Relaxed structures from a DFT study of C at the (11-22)[1-100] symmetric tilt grain boundary in hcp Ru

They can include metastable forms and reference structures, such as a clean host or a free molecule. Learned potentials proposed many of the starting structures, and made any amorphous part.

A slab (CRu175, net moment 2.2 μB), relaxed in r2SCAN with the first 24 atoms held:
176
Lattice="9.3673 5.0477 0 0 10.0955 0 0 0 36.82" pbc="T T F"
Ru 3.11 3.058 16.586
Ru 3.917 5.582 16.586
Ru 8.601 5.582 16.586
Ru 3.11 8.106 16.586
Ru 7.793 8.106 16.586
Ru 3.917 10.629 16.586
Ru 8.601 10.63 16.586
Ru 7.793 13.153 16.586
Ru 0.765 2.327 17.836
Ru 1.579 4.851 17.836
Ru 6.262 4.851 17.836
Ru 0.765 7.375 17.836
Ru 5.448 7.375 17.836
Ru 1.579 9.899 17.836
Ru 6.262 9.899 17.836
Ru 5.448 12.423 17.836
Ru 3.112 3.066 19.086
Ru 3.915 5.59 19.086
Ru 8.599 5.59 19.086
Ru 3.112 8.114 19.086
Ru 7.795 8.114 19.086
Ru 3.915 10.637 19.086
Ru 8.599 10.637 19.086
Ru 7.795 13.161 19.086
Ru 1.54 1.993 6.498
Ru 0.804 4.513 6.498
Ru 5.488 4.513 6.498
Ru 1.54 7.041 6.498
Ru 6.223 7.041 6.498
Ru 0.804 9.56 6.498
Ru 5.488 9.56 6.498
Ru 6.223 12.088 6.498
Ru 3.142 3.807 7.473
Ru 3.887 6.331 7.472
Ru 8.571 6.331 7.472
Ru 3.142 8.855 7.473
Ru 7.825 8.855 7.473
Ru 3.887 11.379 7.472
Ru 8.571 11.379 7.472
Ru 7.825 13.903 7.473
Ru 0.764 3.061 8.645
Ru 5.447 3.061 8.645
Ru 1.58 5.585 8.644
Ru 6.264 5.585 8.644
Ru 0.764 8.108 8.645
Ru 5.447 8.108 8.645
Ru 1.58 10.633 8.644
Ru 6.264 10.633 8.644
Ru 3.132 2.359 9.763
Ru 3.895 4.882 9.761
Ru 8.579 4.882 9.761
Ru 3.132 7.407 9.763
Ru 7.815 7.407 9.763
Ru 3.895 9.93 9.761
Ru 8.579 9.93 9.761
Ru 7.815 12.454 9.763
Ru 0.779 1.607 10.931
Ru 1.565 4.131 10.931
Ru 6.249 4.131 10.931
Ru 0.779 6.655 10.931
Ru 5.463 6.655 10.931
Ru 1.565 9.179 10.931
Ru 6.249 9.179 10.931
Ru 5.463 11.703 10.931
Ru 3.905 3.428 12.053
Ru 3.122 5.951 12.052
Ru 7.806 5.951 12.052
Ru 3.905 8.475 12.053
Ru 8.589 8.475 12.053
Ru 3.122 10.999 12.052
Ru 7.806 10.999 12.052
Ru 8.589 13.523 12.053
Ru 1.561 2.684 13.21
Ru 0.783 5.208 13.21
Ru 5.466 5.208 13.21
Ru 1.561 7.732 13.21
Ru 6.245 7.731 13.21
Ru 0.783 10.256 13.21
Ru 5.466 10.256 13.21
Ru 6.245 12.779 13.21
Ru 3.119 4.49 14.332
Ru 7.803 4.49 14.332
Ru 3.91 7.013 14.333
Ru 8.593 7.013 14.333
Ru 3.119 9.537 14.332
Ru 7.803 9.538 14.332
Ru 3.91 12.06 14.333
Ru 8.593 12.06 14.333
Ru 1.58 1.245 15.513
Ru 0.765 3.768 15.511
Ru 5.448 3.768 15.511
Ru 1.579 6.293 15.513
Ru 6.263 6.293 15.514
Ru 0.765 8.815 15.511
Ru 5.448 8.816 15.511
Ru 6.263 11.341 15.513
Ru 1.581 1.252 20.162
Ru 0.763 3.775 20.163
Ru 5.446 3.775 20.165
Ru 1.581 6.302 20.161
Ru 6.264 6.301 20.163
Ru 0.762 8.823 20.165
Ru 5.447 8.824 20.163
Ru 6.265 11.348 20.162
Ru 3.122 4.495 21.344
Ru 7.805 4.496 21.344
Ru 3.909 7.02 21.341
Ru 8.591 7.019 21.342
Ru 3.122 9.547 21.343
Ru 7.804 9.543 21.344
Ru 3.908 12.067 21.345
Ru 8.592 12.065 21.341
Ru 1.563 2.692 22.459
Ru 0.783 5.214 22.462
Ru 5.466 5.212 22.464
Ru 1.565 7.738 22.46
Ru 6.246 7.739 22.461
Ru 0.782 10.264 22.461
Ru 5.466 10.264 22.462
Ru 6.247 12.784 22.464
Ru 3.905 3.424 23.621
Ru 7.805 5.948 23.618
Ru 3.123 5.951 23.614
Ru 3.908 8.477 23.62
Ru 8.59 8.472 23.618
Ru 3.123 11 23.624
Ru 7.806 10.996 23.616
Ru 8.591 13.519 23.621
Ru 0.784 6.676 24.747
Ru 1.563 9.202 24.749
Ru 0.785 1.628 24.754
Ru 1.562 4.149 24.755
Ru 6.245 4.15 24.754
Ru 5.469 6.666 24.761
Ru 6.244 9.196 24.752
Ru 5.469 11.726 24.759
Ru 3.122 2.349 25.895
Ru 3.902 4.871 25.891
Ru 8.59 4.864 25.885
Ru 3.123 7.387 25.889
Ru 7.806 7.388 25.89
Ru 3.911 9.918 25.9
Ru 8.591 9.913 25.887
Ru 7.799 12.432 25.895
Ru 5.476 3.086 27.038
Ru 1.554 5.626 27.034
Ru 0.789 8.131 27.038
Ru 5.476 8.129 27.047
Ru 6.246 10.644 27.046
Ru 0.794 3.091 27.051
Ru 6.248 5.612 27.051
Ru 1.563 10.661 27.059
Ru 3.092 3.785 28.221
Ru 3.915 6.321 28.168
Ru 8.63 6.309 28.176
Ru 3.112 8.826 28.162
Ru 7.798 8.838 28.168
Ru 3.897 11.331 28.208
Ru 8.606 11.365 28.179
Ru 7.816 13.902 28.166
Ru 1.46 1.986 29.338
C 4.539 2.847 29.275
Ru 0.799 4.537 29.32
Ru 5.512 4.569 29.336
Ru 1.537 7.044 29.336
Ru 6.241 7.08 29.344
Ru 0.791 9.559 29.34
Ru 5.507 9.551 29.368
Ru 6.299 12.044 29.354
Ru 7.833 5.243 30.326
Ru 3.087 5.316 30.345
Ru 3.893 7.767 30.304
Ru 8.559 7.776 30.324
Ru 3.083 10.21 30.328
Ru 8.576 12.819 30.328
Ru 7.851 10.268 30.351
